Relaxed crystal structures

Fe2RuO6 (P42/mnm), relaxed in r2SCAN+U:
{"group": "P4_2/mnm", "cell": {"a": 4.56, "c": 9.011}, "sites": [["Ru", "2a", 0, 0, 0], ["Fe", "4e", 0, 0, 0.332], ["O", "4f", 0.2923, 0.2923, 0], ["O", "8j", 0.3023, 0.3023, 0.3401]]}

Fe2RuO6 (Pbcn), relaxed in r2SCAN+U:
{"group": "Pbcn", "cell": {"a": 4.468, "b": 16.67, "c": 4.969}, "sites": [["Fe", "4c", 0, 0.0537, 0.25], ["Fe", "4c", 0, 0.7221, 0.25], ["Ru", "4c", 0, 0.3834, 0.25], ["O", "8d", 0.2677, 0.1267, 0.4301], ["O", "8d", 0.2606, 0.4591, 0.4031], ["O", "8d", 0.2675, 0.7981, 0.4181]]}

Fe4Ru2O11 (Cc), relaxed in r2SCAN+U:
{"group": "Cc", "cell": {"a": 19.825, "b": 5.021, "c": 7.232, "beta": 102.81}, "sites": [["Fe", "4a", 0.0095, 0.0032, 0.9732], ["Ru", "4a", 0.0498, 0.4907, 0.1944], ["Fe", "4a", 0.1807, 0.005, 0.6962], ["Ru", "4a", 0.2304, 0.504, 0.9189], ["Fe", "4a", 0.3594, -0.0102, 0.4266], ["Fe", "4a", 0.3958, 0.5134, 0.6514], ["O", "4a", 0.9613, 0.3071, 0.076], ["O", "4a", 1.0036, 0.8253, 0.2326], ["O", "4a", 0.0478, 0.3505, 0.439], ["O", "4a", 0.0916, 0.8227, 0.6169], ["O", "4a", 0.139, 0.3411, 0.7931], ["O", "4a", 0.1843, 0.8282, 0.9592], ["O", "4a", 0.2277, 0.3424, 0.1615], ["O", "4a", 0.2678, 0.8189, 0.339], ["O", "4a", 0.317, 0.3324, 0.5124], ["O", "4a", 0.3657, 0.8566, 0.6925], ["O", "4a", 0.4124, 0.349, 0.8994]]}

Fe2TcO5 (P-3c1), relaxed in r2SCAN+U:
{"group": "P-3c1", "cell": {"a": 5.066, "c": 22.368}, "sites": [["Tc", "2b", 0, 0, 0], ["Tc", "4d", "1/3", "2/3", 0.1015], ["Fe", "4d", "2/3", "1/3", 0.0834], ["Fe", "4c", 0, 0, 0.1847], ["Fe", "4d", "2/3", "1/3", 0.2137], ["O", "12g", 0.3158, 0.9812, 0.0502], ["O", "12g", 0.3635, 0.3426, 0.1485], ["O", "6f", 0.3039, 0, 0.25]]}

Fe2TcO5 (P-3c1), relaxed in HSE06:
{"group": "P-3c1", "cell": {"a": 5.046, "c": 22.332}, "sites": [["Tc", "2b", 0, 0, 0], ["Tc", "4d", "1/3", "2/3", 0.1016], ["Fe", "4d", "2/3", "1/3", 0.0835], ["Fe", "4c", 0, 0, 0.1845], ["Fe", "4d", "2/3", "1/3", 0.2139], ["O", "12g", 0.3161, 0.982, 0.0507], ["O", "12g", 0.3631, 0.3428, 0.1487], ["O", "6f", 0.3043, 0, 0.25]]}

Fe5Ru3O15 (P6322), relaxed in r2SCAN+U:
{"group": "P6_322", "cell": {"a": 4.981, "c": 21.796}, "sites": [["Fe", "2b", 0, 0, 0.25], ["Fe", "4e", 0, 0, 0.0644], ["Fe", "4f", "1/3", "2/3", 0.044], ["Ru", "2c", "1/3", "2/3", 0.25], ["Ru", "4f", "1/3", "2/3", 0.6488], ["O", "6g", 0.3097, 0, 0], ["O", "12i", 0.0031, 0.3399, 0.2013], ["O", "12i", 0.0076, 0.3524, 0.602]]}

Fe2RuO5 (P-3c1), relaxed in r2SCAN+U:
{"group": "P-3c1", "cell": {"a": 5.043, "c": 22.294}, "sites": [["Ru", "2b", 0, 0, 0], ["Ru", "4d", "1/3", "2/3", 0.0974], ["Fe", "4d", "2/3", "1/3", 0.0853], ["Fe", "4c", 0, 0, 0.1843], ["Fe", "4d", "2/3", "1/3", 0.2136], ["O", "12g", 0.3174, 0.9819, 0.0495], ["O", "12g", 0.3638, 0.3434, 0.1476], ["O", "6f", 0.3037, 0, 0.25]]}

Fe2TcO5 (C2/c), relaxed in r2SCAN+U:
{"group": "C2/c", "cell": {"a": 10.192, "b": 5.101, "c": 7.068, "beta": 110.81}, "sites": [["Tc", "4a", 0, 0, 0], ["Fe", "8f", 0.1365, 0.4935, 0.2305], ["O", "4e", 0, 0.8056, 0.25], ["O", "8f", 0.9159, 0.3374, 0.0492], ["O", "8f", 0.1873, 0.1536, 0.1522]]}

Fe2TcO5 (C2/c), relaxed in r2SCAN+U:
{"group": "C2/c", "cell": {"a": 12.501, "b": 4.982, "c": 5.448, "beta": 101.62}, "sites": [["Tc", "4d", 0.25, 0.25, 0.5], ["Fe", "8f", 0.0639, 0.2535, 0.0533], ["O", "4e", 0, 0.5577, 0.25], ["O", "8f", 0.0959, 0.0958, 0.4213], ["O", "8f", 0.2043, 0.574, 0.6645]]}
